Relaxed structures: Fm-3m Yb(100) on I41/a BaMoO4(112)

4 cells of Yb(100) on 1 of BaMoO4(112), with [01-1] along [11-1]; the film is strained by +4.5% and −1.6% in the plane and −2.7% along its normal. The learned potential PET-MAD placed the film on the substrate, for up to three pairs of terminations. DFT then relaxed up to 6 Å on each side of the interface, with the rest of the substrate held and the rest of the film rigid, and the same atoms of each slab alone.

The interface (12 Ba, 12 Mo, 48 O and 20 Yb atoms), relaxed in r2SCAN+rVV10:
92
Lattice="7.4475 0 0 0 7.9029 0 0 0 46.08" pbc="T T F"
O 0.927 6.342 6.888
O 4.93 6.531 7.642
O 2.854 0.6 7.89
O 5.518 1.476 8.23
Mo 4.418 0.076 8.486
O 7.12 4.361 8.519
Mo 0.703 5.841 8.5
Ba 0.673 1.795 8.634
Ba 4.528 4.042 8.562
O 2.287 5.344 9.174
O 0.069 7.24 9.433
O 2.899 2.488 10.165
O 4.336 7.571 10.225
O 7.102 2.512 10.997
O 4.956 4.411 11.191
O 0.151 5.314 11.724
Ba 2.791 5.955 11.835
Mo 2.801 1.998 11.865
Mo 6.517 3.929 11.887
Ba 6.5 7.86 11.881
O 1.723 0.594 11.97
O 4.373 1.547 12.55
O 2.171 3.383 12.774
O 4.976 6.356 13.514
O 6.414 3.522 13.604
O 1.772 6.495 14.343
O 7.017 0.429 14.567
O 2.227 1.408 15.07
Mo 1.158 0 15.233
Ba 4.882 1.976 15.233
Ba 1.158 3.951 15.233
Mo 4.882 5.927 15.233
O 3.813 4.52 15.396
O 6.47 5.498 15.9
O 4.268 7.335 16.123
O 7.073 2.405 16.863
O 1.063 7.474 16.953
O 3.868 2.544 17.692
O 1.666 4.38 17.916
O 4.323 5.359 18.42
Ba 3.254 0 18.583
Mo 6.978 1.976 18.583
Mo 3.254 3.951 18.583
Ba 6.978 5.927 18.583
O 5.909 0.568 18.746
O 1.119 1.547 19.249
O 6.364 3.383 19.473
O 1.722 6.356 20.212
O 3.16 3.522 20.302
O 5.965 6.495 21.042
O 3.793 0.498 21.184
Mo 5.367 0.052 21.848
O 6.481 1.44 21.796
Ba 1.667 2.084 21.884
Ba 5.343 3.982 22.05
Mo 1.609 6.028 21.976
O 3.219 5.462 22.534
O 0.553 4.693 22.71
O 1.31 7.507 22.953
O 3.776 2.268 23.551
O 5.296 7.502 23.559
O 1.18 2.607 24.456
O 5.844 4.535 24.76
Mo 0.26 4.211 24.861
Ba 3.487 6.376 24.957
Ba 7.275 0.347 25.057
Mo 3.159 2.296 25.215
O 0.985 5.854 25.503
O 4.928 1.741 26.079
O 3.122 4.001 26.19
O 2.4 0.886 26.35
O 0.151 3.399 26.78
Yb 5.346 3.779 26.811
Yb 1.528 4.968 27.525
Yb 4.313 0.663 27.84
Yb 0.966 1.601 27.954
Yb 6.579 6.939 30.26
Yb 2.958 3.088 30.499
Yb 6.585 3.085 30.496
Yb 2.794 6.975 30.545
Yb 1.009 1.082 32.952
Yb 4.733 1.082 32.952
Yb 1.009 5.033 32.952
Yb 4.733 5.033 32.952
Yb 2.869 3.054 35.744
Yb 6.593 3.054 35.744
Yb 2.869 7.005 35.744
Yb 6.593 7.005 35.744
Yb 1.011 1.074 38.499
Yb 4.735 1.074 38.499
Yb 1.011 5.025 38.499
Yb 4.735 5.025 38.499

The slab of I41/a BaMoO4(112) alone (12 Ba, 12 Mo and 48 O atoms), relaxed in r2SCAN+rVV10:
72
Lattice="7.4475 0 0 0 7.9029 0 0 0 33.6" pbc="T T F"
O 0.927 6.342 6.778
O 4.93 6.531 7.532
O 2.854 0.6 7.779
O 5.518 1.476 8.119
Mo 4.418 0.076 8.375
O 7.12 4.361 8.409
Mo 0.703 5.841 8.39
Ba 0.673 1.795 8.523
Ba 4.528 4.042 8.452
O 2.287 5.344 9.063
O 0.069 7.24 9.322
O 2.899 2.488 10.054
O 4.336 7.571 10.114
O 7.102 2.512 10.886
O 4.956 4.411 11.08
O 0.151 5.314 11.613
Ba 2.791 5.955 11.724
Mo 2.801 1.998 11.754
Mo 6.517 3.929 11.776
Ba 6.5 7.86 11.771
O 1.723 0.594 11.86
O 4.373 1.547 12.44
O 2.171 3.383 12.663
O 4.976 6.356 13.403
O 6.414 3.522 13.493
O 1.772 6.495 14.232
O 7.017 0.429 14.456
O 2.227 1.408 14.96
Mo 1.158 0 15.123
Ba 4.882 1.976 15.123
Ba 1.158 3.951 15.123
Mo 4.882 5.927 15.123
O 3.813 4.52 15.286
O 6.47 5.498 15.789
O 4.268 7.335 16.013
O 7.073 2.405 16.752
O 1.063 7.474 16.842
O 3.868 2.544 17.582
O 1.666 4.38 17.805
O 4.323 5.359 18.309
Ba 3.254 0 18.472
Mo 6.978 1.976 18.472
Mo 3.254 3.951 18.472
Ba 6.978 5.927 18.472
O 5.909 0.568 18.635
O 1.119 1.547 19.139
O 6.364 3.383 19.362
O 1.722 6.356 20.102
O 3.16 3.522 20.192
O 5.965 6.495 20.931
O 3.743 0.383 21.164
O 6.397 1.379 21.721
Ba 1.63 2.008 21.823
Mo 1.613 5.946 21.819
Mo 5.327 7.873 21.843
Ba 5.344 3.926 21.871
O 0.532 4.56 21.983
O 3.175 5.466 22.519
O 1.02 7.36 22.707
O 3.815 2.296 23.448
O 5.239 7.383 23.545
O 0.61 2.613 24.259
O 5.839 4.508 24.538
Ba 0.012 0.159 25.084
Ba 3.603 5.825 25.144
Mo 3.721 1.887 25.187
Mo 7.433 4.018 25.194
O 1.016 5.499 25.15
O 2.616 0.488 25.432
O 5.284 1.384 25.803
O 3.181 3.323 26.029
O 7.231 3.546 26.819

The strained slab of Fm-3m Yb(100) alone (20 Yb atoms), relaxed in r2SCAN+rVV10:
20
Lattice="7.4475 0 0 0 7.9029 0 0 0 25.6" pbc="T T F"
Yb 1.028 1.111 8.028
Yb 4.752 1.109 8.028
Yb 1.026 5.063 8.028
Yb 4.75 5.061 8.028
Yb 2.889 3.086 10.425
Yb 6.613 3.086 10.425
Yb 2.889 7.038 10.425
Yb 6.613 7.038 10.425
Yb 1.027 1.11 12.823
Yb 4.751 1.11 12.823
Yb 1.027 5.062 12.823
Yb 4.751 5.062 12.823
Yb 2.887 3.082 15.614
Yb 6.611 3.082 15.614
Yb 2.887 7.033 15.614
Yb 6.611 7.033 15.614
Yb 1.029 1.102 18.369
Yb 4.753 1.102 18.369
Yb 1.029 5.054 18.369
Yb 4.753 5.054 18.369
